Relaxed structures from a DFT study of an adlayer of CH3O on Ru(10-15)

They can include metastable forms and reference structures, such as a clean host or a free molecule. Learned potentials proposed many of the starting structures, and made any amorphous part.

A slab (C6H18O6Ru80), relaxed in rev-vdW-DF2 with the first 40 atoms held:
110
Lattice="12.5651 0 0 -1.1695 10.7792 0 0 0 25" pbc="T T F"
Ru 6.883 0.747 6
Ru 6.591 3.442 6
Ru 6.299 6.136 6
Ru 6.006 8.831 6
Ru 0.308 0.034 6.134
Ru 0.016 2.728 6.134
Ru -0.276 5.423 6.134
Ru -0.569 8.118 6.134
Ru 4.544 1.856 6.803
Ru 4.252 4.551 6.803
Ru 3.96 7.246 6.803
Ru 3.667 9.941 6.803
Ru 10.535 1.143 6.937
Ru 10.242 3.838 6.937
Ru 9.95 6.533 6.937
Ru 9.657 9.227 6.937
Ru 2.498 0.271 7.607
Ru 2.205 2.966 7.607
Ru 1.913 5.661 7.607
Ru 1.621 8.355 7.607
Ru 8.196 2.252 7.741
Ru 7.903 4.947 7.741
Ru 7.611 7.642 7.741
Ru 7.318 10.337 7.741
Ru 0.159 1.381 8.411
Ru -0.134 4.075 8.411
Ru -0.426 6.77 8.411
Ru -0.718 9.465 8.411
Ru 6.149 0.667 8.544
Ru 5.857 3.362 8.544
Ru 5.564 6.057 8.544
Ru 5.272 8.752 8.544
Ru 10.385 2.49 9.214
Ru 10.092 5.185 9.214
Ru 9.8 7.88 9.214
Ru 9.508 10.574 9.214
Ru 3.81 1.777 9.348
Ru 3.518 4.471 9.348
Ru 3.225 7.166 9.348
Ru 2.933 9.861 9.348
Ru 8.35 0.906 10.012
Ru 8.053 3.603 10.02
Ru 7.758 6.296 10.021
Ru 7.469 8.989 10.021
Ru 1.764 0.192 10.116
Ru 1.469 2.885 10.117
Ru 1.175 5.582 10.12
Ru 0.882 8.271 10.118
Ru 6.012 2.009 10.785
Ru 5.702 4.705 10.803
Ru 5.416 7.408 10.797
Ru 5.127 10.111 10.788
Ru 11.983 1.3 10.929
Ru 11.682 3.986 10.94
Ru 11.093 9.391 10.942
Ru 11.396 6.69 10.969
Ru 3.636 3.128 11.617
Ru 3.357 5.815 11.639
Ru 3.05 8.513 11.619
Ru 3.93 0.422 11.654
Ru 9.629 2.401 11.715
Ru 9.334 5.106 11.719
Ru 9.043 7.795 11.719
Ru 8.749 10.499 11.715
Ru 1.535 1.527 12.335
Ru 1.303 4.239 12.315
Ru 1.027 6.928 12.315
Ru 0.713 9.603 12.318
Ru 7.558 0.825 12.479
Ru 7.293 3.524 12.46
Ru 7.003 6.215 12.465
Ru 6.708 8.904 12.459
Ru 11.908 2.654 13.112
Ru 11.027 10.739 13.113
Ru 11.59 5.366 13.21
Ru 11.321 8.019 13.216
Ru 5.32 1.833 13.264
Ru 4.98 4.707 13.328
Ru 4.702 7.258 13.327
Ru 4.431 10.139 13.268
O 11.244 3.809 14.634
O 10.648 9.464 14.641
O 4.912 3.142 14.736
O 4.342 8.78 14.747
H 9.171 3.532 14.751
O 11.412 6.683 14.804
H 8.564 9.284 14.763
H 2.847 2.829 14.981
O 4.963 5.997 14.969
H 2.263 8.741 15.031
H 7.029 6.222 15.285
C 10.045 3.733 15.4
H 0.839 6.73 15.447
C 9.463 9.277 15.41
C 3.752 3.049 15.575
C 3.202 8.651 15.605
C 6.079 6.12 15.847
C -0.19 6.75 15.848
H 9.893 4.694 15.92
H 9.524 8.304 15.927
H 10.146 2.919 16.137
H 3.621 4.014 16.093
H 3.242 7.662 16.091
H 9.387 10.091 16.148
H 3.918 2.248 16.312
H -0.341 7.684 16.417
H 3.248 9.445 16.368
H 6.135 5.218 16.481
H -0.33 5.884 16.518
H 5.94 7.013 16.48

A slab (C6H18O6Ru80), relaxed in rev-vdW-DF2 with the first 40 atoms held:
110
Lattice="12.5651 0 0 -1.1695 10.7792 0 0 0 25" pbc="T T F"
Ru 6.883 0.747 6
Ru 6.591 3.442 6
Ru 6.299 6.136 6
Ru 6.006 8.831 6
Ru 0.308 0.034 6.134
Ru 0.016 2.728 6.134
Ru -0.276 5.423 6.134
Ru -0.569 8.118 6.134
Ru 4.544 1.856 6.803
Ru 4.252 4.551 6.803
Ru 3.96 7.246 6.803
Ru 3.667 9.941 6.803
Ru 10.535 1.143 6.937
Ru 10.242 3.838 6.937
Ru 9.95 6.533 6.937
Ru 9.657 9.227 6.937
Ru 2.498 0.271 7.607
Ru 2.205 2.966 7.607
Ru 1.913 5.661 7.607
Ru 1.621 8.355 7.607
Ru 8.196 2.252 7.741
Ru 7.903 4.947 7.741
Ru 7.611 7.642 7.741
Ru 7.318 10.337 7.741
Ru 0.159 1.381 8.411
Ru -0.134 4.075 8.411
Ru -0.426 6.77 8.411
Ru -0.718 9.465 8.411
Ru 6.149 0.667 8.544
Ru 5.857 3.362 8.544
Ru 5.564 6.057 8.544
Ru 5.272 8.752 8.544
Ru 10.385 2.49 9.214
Ru 10.092 5.185 9.214
Ru 9.8 7.88 9.214
Ru 9.508 10.574 9.214
Ru 3.81 1.777 9.348
Ru 3.518 4.471 9.348
Ru 3.225 7.166 9.348
Ru 2.933 9.861 9.348
Ru 8.341 0.906 10.017
Ru 8.053 3.603 10.019
Ru 7.767 6.297 10.016
Ru 7.47 8.989 10.02
Ru 1.765 0.191 10.118
Ru 1.469 2.885 10.117
Ru 1.176 5.582 10.118
Ru 0.882 8.273 10.119
Ru 5.999 2.019 10.794
Ru 5.711 4.718 10.794
Ru 5.427 7.398 10.787
Ru 5.117 10.097 10.799
Ru 11.983 1.299 10.926
Ru 11.677 3.986 10.943
Ru 11.095 9.389 10.946
Ru 11.398 6.691 10.964
Ru 3.945 0.421 11.637
Ru 3.636 3.128 11.615
Ru 3.05 8.518 11.619
Ru 9.623 2.4 11.717
Ru 9.337 5.107 11.716
Ru 3.344 5.81 11.653
Ru 9.048 7.796 11.717
Ru 8.744 10.5 11.718
Ru 1.546 1.531 12.328
Ru 1.292 4.238 12.32
Ru 1.026 6.926 12.314
Ru 0.721 9.605 12.318
Ru 7.586 0.826 12.46
Ru 7.294 3.512 12.459
Ru 6.975 6.213 12.482
Ru 6.707 8.917 12.458
Ru 11.906 2.632 13.115
Ru 11.024 10.756 13.116
Ru 11.584 5.383 13.206
Ru 11.319 8.002 13.213
Ru 5.28 1.866 13.317
Ru 5.009 4.752 13.274
Ru 4.737 7.223 13.269
Ru 4.406 10.099 13.327
O 11.222 3.81 14.609
O 10.637 9.46 14.62
O 4.882 3.375 14.734
H 9.151 3.519 14.707
O 4.357 8.543 14.743
H 8.552 9.293 14.726
O 11.372 6.678 14.812
O 5.571 0.615 14.964
H 2.798 3.233 14.972
H 2.282 8.375 14.985
H 7.637 0.855 15.261
C 10.016 3.736 15.363
C 9.445 9.273 15.379
H 0.778 6.673 15.517
C 3.727 3.211 15.569
C 3.201 8.483 15.587
C 6.693 0.749 15.832
H 9.847 4.703 15.865
C -0.261 6.734 15.884
H 9.494 8.296 15.886
H 3.805 2.239 16.082
H 10.116 2.933 16.113
H 9.371 10.082 16.125
H 3.145 9.418 16.167
H 3.715 4.026 16.31
H 3.306 7.624 16.268
H -0.4 7.681 16.432
H 6.553 1.645 16.461
H 5.592 10.631 16.47
H -0.449 5.885 16.564

A slab (C6H18O6Ru80), relaxed in rev-vdW-DF2 with the first 40 atoms held:
110
Lattice="12.5651 0 0 -1.1695 10.7792 0 0 0 25" pbc="T T F"
Ru 6.883 0.747 6
Ru 6.591 3.442 6
Ru 6.299 6.136 6
Ru 6.006 8.831 6
Ru 0.308 0.034 6.134
Ru 0.016 2.728 6.134
Ru -0.276 5.423 6.134
Ru -0.569 8.118 6.134
Ru 4.544 1.856 6.803
Ru 4.252 4.551 6.803
Ru 3.96 7.246 6.803
Ru 3.667 9.941 6.803
Ru 10.535 1.143 6.937
Ru 10.242 3.838 6.937
Ru 9.95 6.533 6.937
Ru 9.657 9.227 6.937
Ru 2.498 0.271 7.607
Ru 2.205 2.966 7.607
Ru 1.913 5.661 7.607
Ru 1.621 8.355 7.607
Ru 8.196 2.252 7.741
Ru 7.903 4.947 7.741
Ru 7.611 7.642 7.741
Ru 7.318 10.337 7.741
Ru 0.159 1.381 8.411
Ru -0.134 4.075 8.411
Ru -0.426 6.77 8.411
Ru -0.718 9.465 8.411
Ru 6.149 0.667 8.544
Ru 5.857 3.362 8.544
Ru 5.564 6.057 8.544
Ru 5.272 8.752 8.544
Ru 10.385 2.49 9.214
Ru 10.092 5.185 9.214
Ru 9.8 7.88 9.214
Ru 9.508 10.574 9.214
Ru 3.81 1.777 9.348
Ru 3.518 4.471 9.348
Ru 3.225 7.166 9.348
Ru 2.933 9.861 9.348
Ru 8.354 0.908 10.014
Ru 8.054 3.604 10.02
Ru 7.76 6.293 10.023
Ru 7.469 8.988 10.014
Ru 1.76 0.191 10.115
Ru 1.469 2.885 10.122
Ru 1.172 5.578 10.117
Ru 0.888 8.277 10.119
Ru 6.004 2.005 10.789
Ru 5.702 4.706 10.805
Ru 5.403 7.408 10.806
Ru 5.131 10.109 10.781
Ru 11.976 1.292 10.946
Ru 11.387 6.695 10.946
Ru 11.102 9.383 10.924
Ru 11.686 3.995 10.965
Ru 3.928 0.434 11.65
Ru 3.643 3.13 11.625
Ru 3.349 5.819 11.618
Ru 3.065 8.497 11.625
Ru 9.635 2.413 11.715
Ru 9.334 5.098 11.722
Ru 9.036 7.806 11.719
Ru 8.759 10.484 11.713
Ru 1.593 1.549 12.321
Ru 1.327 4.227 12.309
Ru 1.015 6.923 12.315
Ru 0.665 9.611 12.329
Ru 7.547 0.819 12.475
Ru 7.288 3.529 12.458
Ru 6.968 6.211 12.478
Ru 6.706 8.899 12.453
Ru 11.321 8.064 13.116
Ru 11.03 10.716 13.115
Ru 11.881 2.696 13.209
Ru 11.604 5.302 13.213
Ru 5.342 1.847 13.271
Ru 4.436 10.121 13.259
Ru 5.008 4.678 13.35
Ru 4.737 7.296 13.35
O 11.552 1.121 14.617
O 10.95 6.771 14.622
H 9.481 0.838 14.746
O 5.047 3.139 14.798
O 11.661 3.987 14.817
H 8.866 6.608 14.768
O 4.464 8.811 14.799
O 4.614 5.965 14.939
H 2.515 5.867 14.99
C 10.357 1.047 15.389
C 9.772 6.589 15.404
H 1.082 3.974 15.485
H 6.405 9.153 15.53
H 7.004 3.23 15.561
C 3.388 5.863 15.667
H 10.202 2.011 15.902
C 5.955 3.252 15.902
C 0.051 4.048 15.872
H 9.83 5.613 15.915
C 5.391 8.902 15.888
H 10.467 0.24 16.133
H 9.714 7.4 16.149
H 3.395 4.923 16.244
H 5.765 4.206 16.419
H -0.069 5.005 16.408
H 3.311 6.72 16.357
H 5.425 7.931 16.407
H 5.773 2.411 16.589
H -0.132 3.211 16.565
H 5.04 9.684 16.579

A slab (C6H18O6Ru80), relaxed in rev-vdW-DF2 with the first 40 atoms held:
110
Lattice="12.5651 0 0 -1.1695 10.7792 0 0 0 25" pbc="T T F"
Ru 6.883 0.747 6
Ru 6.591 3.442 6
Ru 6.299 6.136 6
Ru 6.006 8.831 6
Ru 0.308 0.034 6.134
Ru 0.016 2.728 6.134
Ru -0.276 5.423 6.134
Ru -0.569 8.118 6.134
Ru 4.544 1.856 6.803
Ru 4.252 4.551 6.803
Ru 3.96 7.246 6.803
Ru 3.667 9.941 6.803
Ru 10.535 1.143 6.937
Ru 10.242 3.838 6.937
Ru 9.95 6.533 6.937
Ru 9.657 9.227 6.937
Ru 2.498 0.271 7.607
Ru 2.205 2.966 7.607
Ru 1.913 5.661 7.607
Ru 1.621 8.355 7.607
Ru 8.196 2.252 7.741
Ru 7.903 4.947 7.741
Ru 7.611 7.642 7.741
Ru 7.318 10.337 7.741
Ru 0.159 1.381 8.411
Ru -0.134 4.075 8.411
Ru -0.426 6.77 8.411
Ru -0.718 9.465 8.411
Ru 6.149 0.667 8.544
Ru 5.857 3.362 8.544
Ru 5.564 6.057 8.544
Ru 5.272 8.752 8.544
Ru 10.385 2.49 9.214
Ru 10.092 5.185 9.214
Ru 9.8 7.88 9.214
Ru 9.508 10.574 9.214
Ru 3.81 1.777 9.348
Ru 3.518 4.471 9.348
Ru 3.225 7.166 9.348
Ru 2.933 9.861 9.348
Ru 8.351 0.906 10.012
Ru 8.055 3.605 10.018
Ru 7.757 6.296 10.024
Ru 7.471 8.987 10.018
Ru 1.76 0.19 10.115
Ru 1.474 2.885 10.119
Ru 1.172 5.582 10.117
Ru 0.884 8.277 10.122
Ru 6.009 2.007 10.783
Ru 5.698 4.704 10.809
Ru 5.408 7.405 10.806
Ru 5.125 10.109 10.786
Ru 11.984 1.302 10.92
Ru 11.089 9.393 10.95
Ru 11.678 3.988 10.951
Ru 11.395 6.689 10.962
Ru 3.929 0.419 11.65
Ru 3.646 3.138 11.623
Ru 3.35 5.814 11.617
Ru 3.058 8.503 11.624
Ru 9.636 2.398 11.716
Ru 9.332 5.107 11.721
Ru 9.04 7.793 11.72
Ru 8.755 10.505 11.713
Ru 1.55 1.532 12.324
Ru 1.307 4.234 12.314
Ru 1.034 6.933 12.307
Ru 0.712 9.606 12.322
Ru 7.545 0.819 12.475
Ru 7.289 3.524 12.457
Ru 6.966 6.21 12.482
Ru 6.702 8.898 12.458
Ru 12.193 0 13.118
Ru 11.917 2.625 13.119
Ru 11.595 5.406 13.214
Ru 11.3 7.989 13.204
Ru 5.332 1.841 13.262
Ru 5.02 4.671 13.35
Ru 4.439 10.121 13.269
Ru 4.722 7.284 13.351
O 11.289 3.824 14.619
O 10.623 9.464 14.599
H 9.217 3.562 14.732
H 8.54 9.306 14.677
O 5.024 3.126 14.789
O 11.348 6.695 14.822
O 4.382 8.791 14.789
H 2.503 5.609 14.932
O 4.58 5.939 14.934
C 9.424 9.278 15.343
C 10.09 3.746 15.386
H 0.708 7.138 15.52
H 6.948 3.117 15.632
C 3.342 5.774 15.632
H 6.254 9.187 15.655
H 9.461 8.296 15.845
C 5.891 3.22 15.926
H 9.943 4.701 15.919
C -0.29 6.849 15.892
C 5.234 8.879 15.938
H 10.186 2.92 16.11
H 9.343 10.083 16.093
H 3.145 6.683 16.225
H 3.425 4.904 16.304
H 5.745 4.202 16.405
H -0.215 5.894 16.44
H 5.279 7.892 16.424
H 5.626 2.417 16.631
H -0.66 7.635 16.57
H 4.806 9.62 16.631

A slab (C8H24O8Ru80), relaxed in rev-vdW-DF2 with the first 40 atoms held:
120
Lattice="12.5651 0 0 -1.1695 10.7792 0 0 0 25" pbc="T T F"
Ru 6.883 0.747 6
Ru 6.591 3.442 6
Ru 6.299 6.136 6
Ru 6.006 8.831 6
Ru 0.308 0.034 6.134
Ru 0.016 2.728 6.134
Ru -0.276 5.423 6.134
Ru -0.569 8.118 6.134
Ru 4.544 1.856 6.803
Ru 4.252 4.551 6.803
Ru 3.96 7.246 6.803
Ru 3.667 9.941 6.803
Ru 10.535 1.143 6.937
Ru 10.242 3.838 6.937
Ru 9.95 6.533 6.937
Ru 9.657 9.227 6.937
Ru 2.498 0.271 7.607
Ru 2.205 2.966 7.607
Ru 1.913 5.661 7.607
Ru 1.621 8.355 7.607
Ru 8.196 2.252 7.741
Ru 7.903 4.947 7.741
Ru 7.611 7.642 7.741
Ru 7.318 10.337 7.741
Ru 0.159 1.381 8.411
Ru -0.134 4.075 8.411
Ru -0.426 6.77 8.411
Ru -0.718 9.465 8.411
Ru 6.149 0.667 8.544
Ru 5.857 3.362 8.544
Ru 5.564 6.057 8.544
Ru 5.272 8.752 8.544
Ru 10.385 2.49 9.214
Ru 10.092 5.185 9.214
Ru 9.8 7.88 9.214
Ru 9.508 10.574 9.214
Ru 3.81 1.777 9.348
Ru 3.518 4.471 9.348
Ru 3.225 7.166 9.348
Ru 2.933 9.861 9.348
Ru 8.347 0.907 10.019
Ru 8.053 3.602 10.018
Ru 7.762 6.296 10.019
Ru 7.468 8.991 10.018
Ru 1.761 0.183 10.12
Ru 1.463 2.89 10.119
Ru 1.176 5.573 10.12
Ru 0.878 8.279 10.119
Ru 6.002 2.016 10.791
Ru 5.708 4.711 10.793
Ru 5.417 7.405 10.791
Ru 5.123 10.101 10.793
Ru 11.986 1.301 10.945
Ru 11.401 6.691 10.945
Ru 11.675 3.991 10.96
Ru 11.09 9.381 10.96
Ru 3.941 0.423 11.633
Ru 3.63 3.128 11.622
Ru 3.356 5.813 11.633
Ru 3.046 8.518 11.622
Ru 9.623 2.407 11.711
Ru 9.329 5.104 11.712
Ru 9.038 7.797 11.711
Ru 8.744 10.494 11.712
Ru 1.622 1.536 12.296
Ru 1.282 4.226 12.329
Ru 1.038 6.925 12.296
Ru 0.697 9.615 12.329
Ru 7.597 0.827 12.455
Ru 7.291 3.52 12.46
Ru 7.012 6.217 12.455
Ru 6.707 8.909 12.46
Ru 12.152 0.053 13.182
Ru 11.9 2.548 13.185
Ru 11.567 5.443 13.182
Ru 11.316 7.938 13.185
Ru 5.286 1.856 13.309
Ru 4.986 4.727 13.31
Ru 4.701 7.245 13.309
Ru 4.401 10.117 13.31
O 11.142 3.928 14.508
O 10.557 9.318 14.508
H 9.066 3.688 14.58
H 8.48 9.081 14.58
O 4.848 3.265 14.729
O 4.263 8.655 14.729
O 11.953 1.288 14.84
O 11.367 6.677 14.839
O 5.685 0.628 14.948
H 2.767 3.14 14.933
O 5.1 6.018 14.948
H 2.182 8.53 14.932
H 7.773 0.864 15.106
H 7.187 6.252 15.108
C 9.944 3.795 15.253
C 9.359 9.184 15.253
H 1.392 1.257 15.454
C 3.684 3.17 15.549
H 0.806 6.648 15.455
C 3.099 8.56 15.549
C 6.863 0.764 15.735
C 6.277 6.154 15.736
C 0.37 1.342 15.865
H 10.019 2.896 15.889
H 9.809 4.697 15.876
C -0.216 6.732 15.865
H 9.433 8.283 15.886
H 9.226 10.084 15.879
H 3.758 2.249 16.151
H 3.653 4.052 16.211
H 3.173 7.638 16.15
H 3.069 9.441 16.212
H 6.768 1.665 16.366
H 0.274 2.301 16.405
H 6.383 5.26 16.376
H 6.181 7.055 16.366
H -0.313 7.69 16.406
H 5.801 10.65 16.374
H 0.197 0.508 16.568
H -0.389 5.898 16.567

A slab (C8H24O8Ru80), relaxed in rev-vdW-DF2 with the first 40 atoms held:
120
Lattice="12.5651 0 0 -1.1695 10.7792 0 0 0 25" pbc="T T F"
Ru 6.883 0.747 6
Ru 6.591 3.442 6
Ru 6.299 6.136 6
Ru 6.006 8.831 6
Ru 0.308 0.034 6.134
Ru 0.016 2.728 6.134
Ru -0.276 5.423 6.134
Ru -0.569 8.118 6.134
Ru 4.544 1.856 6.803
Ru 4.252 4.551 6.803
Ru 3.96 7.246 6.803
Ru 3.667 9.941 6.803
Ru 10.535 1.143 6.937
Ru 10.242 3.838 6.937
Ru 9.95 6.533 6.937
Ru 9.657 9.227 6.937
Ru 2.498 0.271 7.607
Ru 2.205 2.966 7.607
Ru 1.913 5.661 7.607
Ru 1.621 8.355 7.607
Ru 8.196 2.252 7.741
Ru 7.903 4.947 7.741
Ru 7.611 7.642 7.741
Ru 7.318 10.337 7.741
Ru 0.159 1.381 8.411
Ru -0.134 4.075 8.411
Ru -0.426 6.77 8.411
Ru -0.718 9.465 8.411
Ru 6.149 0.667 8.544
Ru 5.857 3.362 8.544
Ru 5.564 6.057 8.544
Ru 5.272 8.752 8.544
Ru 10.385 2.49 9.214
Ru 10.092 5.185 9.214
Ru 9.8 7.88 9.214
Ru 9.508 10.574 9.214
Ru 3.81 1.777 9.348
Ru 3.518 4.471 9.348
Ru 3.225 7.166 9.348
Ru 2.933 9.861 9.348
Ru 8.348 0.907 10.023
Ru 8.053 3.602 10.018
Ru 7.764 6.296 10.022
Ru 7.467 8.991 10.016
Ru 1.763 0.185 10.123
Ru 1.463 2.889 10.12
Ru 1.179 5.573 10.122
Ru 0.879 8.281 10.119
Ru 6 2.017 10.792
Ru 5.707 4.708 10.793
Ru 5.415 7.408 10.793
Ru 5.121 10.097 10.796
Ru 11.986 1.302 10.946
Ru 11.401 6.69 10.943
Ru 11.673 3.992 10.962
Ru 11.086 9.382 10.959
Ru 3.936 0.42 11.631
Ru 3.629 3.126 11.628
Ru 3.355 5.815 11.629
Ru 3.047 8.517 11.613
Ru 9.627 2.412 11.709
Ru 9.334 5.101 11.711
Ru 9.038 7.798 11.711
Ru 8.742 10.492 11.713
Ru 1.62 1.537 12.298
Ru 1.286 4.224 12.328
Ru 1.04 6.929 12.29
Ru 0.696 9.616 12.328
Ru 7.586 0.821 12.455
Ru 7.296 3.518 12.457
Ru 7.002 6.219 12.453
Ru 6.714 8.909 12.462
Ru 12.144 0.052 13.182
Ru 11.899 2.552 13.188
Ru 11.588 5.45 13.184
Ru 11.317 7.941 13.18
Ru 5.278 1.836 13.308
Ru 4.976 4.737 13.307
Ru 4.708 7.244 13.317
Ru 4.398 10.109 13.32
O 11.158 3.943 14.515
O 10.548 9.312 14.505
H 9.08 3.732 14.589
O 3.901 8.607 14.629
H 8.475 9.056 14.59
O 4.844 3.262 14.717
O 11.934 1.288 14.839
O 11.5 6.702 14.844
H 2.766 3.132 14.94
O 5.795 0.64 14.957
H 7.892 0.89 14.963
O 5.219 6.021 14.955
H 7.32 6.232 14.956
C 9.96 3.822 15.262
H 0.984 6.929 15.257
C 9.357 9.169 15.257
H 1.369 1.261 15.468
C 3.689 3.17 15.549
C 7.01 0.918 15.643
C 6.467 6.017 15.638
C 0.01 6.82 15.77
C 0.345 1.343 15.871
H 10.024 2.918 15.893
H 9.842 4.721 15.892
H 9.446 8.271 15.894
H 9.22 10.069 15.882
C 4.203 8.64 16.021
H 6.948 1.925 16.091
H 6.626 5.022 16.09
H 3.771 2.254 16.158
H 3.662 4.057 16.204
H 5.284 8.762 16.202
H 7.161 0.171 16.442
H 0.241 2.3 16.413
H 0.035 5.914 16.402
H 6.453 6.782 16.434
H -0.163 7.706 16.405
H 3.868 7.693 16.472
H 3.664 9.487 16.472
H 0.169 0.506 16.57

A slab (C8H24O8Ru80), relaxed in rev-vdW-DF2 with the first 40 atoms held:
120
Lattice="12.5651 0 0 -1.1695 10.7792 0 0 0 25" pbc="T T F"
Ru 6.883 0.747 6
Ru 6.591 3.442 6
Ru 6.299 6.136 6
Ru 6.006 8.831 6
Ru 0.308 0.034 6.134
Ru 0.016 2.728 6.134
Ru -0.276 5.423 6.134
Ru -0.569 8.118 6.134
Ru 4.544 1.856 6.803
Ru 4.252 4.551 6.803
Ru 3.96 7.246 6.803
Ru 3.667 9.941 6.803
Ru 10.535 1.143 6.937
Ru 10.242 3.838 6.937
Ru 9.95 6.533 6.937
Ru 9.657 9.227 6.937
Ru 2.498 0.271 7.607
Ru 2.205 2.966 7.607
Ru 1.913 5.661 7.607
Ru 1.621 8.355 7.607
Ru 8.196 2.252 7.741
Ru 7.903 4.947 7.741
Ru 7.611 7.642 7.741
Ru 7.318 10.337 7.741
Ru 0.159 1.381 8.411
Ru -0.134 4.075 8.411
Ru -0.426 6.77 8.411
Ru -0.718 9.465 8.411
Ru 6.149 0.667 8.544
Ru 5.857 3.362 8.544
Ru 5.564 6.057 8.544
Ru 5.272 8.752 8.544
Ru 10.385 2.49 9.214
Ru 10.092 5.185 9.214
Ru 9.8 7.88 9.214
Ru 9.508 10.574 9.214
Ru 3.81 1.777 9.348
Ru 3.518 4.471 9.348
Ru 3.225 7.166 9.348
Ru 2.933 9.861 9.348
Ru 8.359 0.908 10.026
Ru 8.053 3.6 10.014
Ru 7.758 6.296 10.014
Ru 7.468 8.992 10.014
Ru 1.76 0.184 10.125
Ru 1.466 2.89 10.12
Ru 1.179 5.573 10.122
Ru 0.88 8.28 10.12
Ru 6.008 2.016 10.777
Ru 5.705 4.707 10.8
Ru 5.413 7.409 10.799
Ru 5.13 10.103 10.778
Ru 11.985 1.302 10.944
Ru 11.403 6.691 10.943
Ru 11.674 3.99 10.959
Ru 11.086 9.381 10.961
Ru 3.913 0.42 11.63
Ru 3.627 3.128 11.643
Ru 3.361 5.814 11.632
Ru 3.043 8.518 11.643
Ru 9.628 2.411 11.706
Ru 9.329 5.105 11.71
Ru 9.038 7.796 11.708
Ru 8.75 10.49 11.706
Ru 1.61 1.534 12.301
Ru 1.285 4.224 12.329
Ru 1.039 6.929 12.296
Ru 0.687 9.615 12.334
Ru 7.563 0.826 12.489
Ru 7.304 3.558 12.452
Ru 7.005 6.217 12.457
Ru 6.728 8.875 12.452
Ru 12.145 0.053 13.182
Ru 11.894 2.549 13.187
Ru 11.564 5.441 13.181
Ru 11.314 7.934 13.188
Ru 5.283 1.851 13.255
Ru 4.983 4.715 13.323
Ru 4.696 7.257 13.323
Ru 4.396 10.117 13.256
O 6.702 0.736 14.466
O 11.13 3.928 14.507
O 10.547 9.314 14.507
H 9.055 3.681 14.563
H 8.47 9.08 14.566
O 4.85 3.193 14.74
O 4.251 8.728 14.743
O 11.926 1.286 14.841
O 11.371 6.674 14.842
H 2.762 3.081 14.887
H 2.166 8.585 14.9
O 5.016 6.008 14.963
C 9.928 3.793 15.243
H 7.086 6.241 15.241
C 9.346 9.18 15.244
H 0.814 6.651 15.445
H 1.359 1.245 15.471
C 3.66 3.154 15.528
C 3.072 8.573 15.533
C 7.073 0.773 15.838
C 6.145 6.138 15.819
C 0.335 1.34 15.873
H 10.004 2.897 15.883
H 9.784 4.697 15.861
C -0.206 6.725 15.862
H 9.413 8.277 15.875
H 9.213 10.079 15.872
H 7.585 1.725 16.051
H 3.605 4.079 16.127
H 3.132 7.61 16.069
H 6.579 10.709 16.055
H 3.705 2.279 16.2
H 3.021 9.399 16.263
H 0.242 2.302 16.407
H -0.306 7.677 16.413
H 6.172 0.693 16.468
H 6.215 5.24 16.457
H 6.014 7.033 16.451
H 0.151 0.511 16.58
H -0.37 5.882 16.556
